Relaxed structures: P4/mmm CoPt(100) on Fm-3m CeO2(110)

2 cells of CoPt(100) on 1 of CeO2(110), with [001] along [1-10]; the film is strained by +3.3% and +1.5% in the plane and −2.6% along its normal. The learned potential PET-MAD placed the film on the substrate, for up to three pairs of terminations. DFT then relaxed up to 6 Å on each side of the interface, with the rest of the substrate held and the rest of the film rigid, and the same atoms of each slab alone.

The strained slab of P4/mmm CoPt(100) alone (10 Co and 10 Pt atoms), relaxed in r2SCAN+rVV10:
20
Lattice="3.8341 0 0 0 5.4222 0 0 0 25.6" pbc="T T F"
Co 1.91 1.358 7.155
Co 1.91 4.069 7.155
Pt 3.827 0.003 8.122
Pt 3.827 2.714 8.122
Co 1.91 1.355 9.573
Co 1.91 4.066 9.573
Pt 3.827 0.012 10.822
Pt 3.827 2.723 10.822
Co 1.91 1.351 12.15
Co 1.91 4.062 12.15
Pt 3.827 2.707 13.45
Pt 3.827 5.418 13.45
Co 1.91 1.351 14.751
Co 1.91 4.062 14.751
Pt 3.827 2.707 16.052
Pt 3.827 5.418 16.052
Co 1.91 1.351 17.353
Co 1.91 4.062 17.353
Pt 3.827 2.707 18.654
Pt 3.827 5.418 18.654

The strained slab of P4/mmm CoPt(100) alone (10 Co and 10 Pt atoms), relaxed in r2SCAN+rVV10:
20
Lattice="3.8341 0 0 0 5.4222 0 0 0 25.6" pbc="T T F"
Pt 1.902 1.346 6.926
Pt 1.902 4.057 6.926
Co 3.819 2.702 8.209
Co 3.819 5.413 8.209
Pt 1.902 1.346 9.535
Pt 1.902 4.057 9.535
Co 3.819 2.701 10.874
Co 3.819 5.412 10.874
Pt 1.902 1.347 12.15
Pt 1.902 4.058 12.15
Co 3.819 2.703 13.45
Co 3.819 5.414 13.45
Pt 1.902 1.347 14.751
Pt 1.902 4.058 14.751
Co 3.819 2.703 16.052
Co 3.819 5.414 16.052
Pt 1.902 1.347 17.353
Pt 1.902 4.058 17.353
Co 3.819 2.703 18.654
Co 3.819 5.414 18.654
